Relaxed crystal structures

Y4Ir3Ge (Pmm2), relaxed in r2SCAN:
{"group": "Pmm2", "cell": {"a": 3.972, "b": 4.168, "c": 10.572}, "sites": [["Y", "1a", 0, 0, 0], ["Y", "1b", 0, 0.5, 0.2929], ["Y", "1c", 0.5, 0, 0.5005], ["Y", "1d", 0.5, 0.5, 0.7811], ["Ir", "1a", 0, 0, 0.7274], ["Ir", "1b", 0, 0.5, 0.5673], ["Ir", "1c", 0.5, 0, 0.215], ["Ge", "1d", 0.5, 0.5, 0.073]]}

Y4Ir3Ge (Amm2), relaxed in r2SCAN:
{"group": "Amm2", "cell": {"a": 8.323, "b": 4.01, "c": 10.56}, "sites": [["Y", "2a", 0, 0, 0.006], ["Y", "2b", 0.5, 0, 0], ["Y", "4c", 0.2637, 0, 0.2903], ["Ge", "2a", 0, 0, 0.7187], ["Ir", "2b", 0.5, 0, 0.7185], ["Ir", "4c", 0.2425, 0, 0.5715]]}

Y2CuGaGe2 (Pmm2), relaxed in r2SCAN:
{"group": "Pmm2", "cell": {"a": 4.08, "b": 4.13, "c": 7.106}, "sites": [["Y", "1a", 0, 0, 0], ["Y", "1b", 0, 0.5, 0.4953], ["Cu", "1c", 0.5, 0, 0.3249], ["Ga", "1d", 0.5, 0.5, 0.8347], ["Ge", "1c", 0.5, 0, 0.6521], ["Ge", "1d", 0.5, 0.5, 0.1757]]}

Y4Ni3Ge (Pmm2), relaxed in revTPSS:
{"group": "Pmm2", "cell": {"a": 3.903, "b": 4.054, "c": 10.362}, "sites": [["Y", "1a", 0, 0, 0], ["Y", "1b", 0, 0.5, 0.2877], ["Y", "1c", 0.5, 0, 0.5018], ["Y", "1d", 0.5, 0.5, 0.7778], ["Ni", "1a", 0, 0, 0.7079], ["Ni", "1b", 0, 0.5, 0.5763], ["Ni", "1c", 0.5, 0, 0.2152], ["Ge", "1d", 0.5, 0.5, 0.0721]]}

Y2CuGaGe2 (Imm2), relaxed in r2SCAN:
{"group": "Imm2", "cell": {"a": 4.057, "b": 4.122, "c": 14.346}, "sites": [["Y", "2a", 0, 0, 0], ["Y", "2b", 0, 0.5, 0.2471], ["Ge", "2a", 0, 0, 0.4223], ["Cu", "2a", 0, 0, 0.5837], ["Ge", "2b", 0, 0.5, 0.6604], ["Ga", "2b", 0, 0.5, 0.8287]]}

Y4Ni3Ge (Pm), relaxed in r2SCAN:
{"group": "Pm", "cell": {"a": 7.271, "b": 4.086, "c": 5.639, "beta": 89.52}, "sites": [["Y", "1a", 0.18, 0, 0.133], ["Y", "1b", 0.3379, 0.5, 0.6234], ["Y", "1b", 0.815, 0.5, 0.8663], ["Y", "1a", 0.6964, 0, 0.3586], ["Ge", "1a", 0.0479, 0, 0.6286], ["Ni", "1b", 0.9725, 0.5, 0.3694], ["Ni", "1b", 0.4727, 0.5, 0.1197], ["Ni", "1a", 0.5339, 0, 0.8992]]}
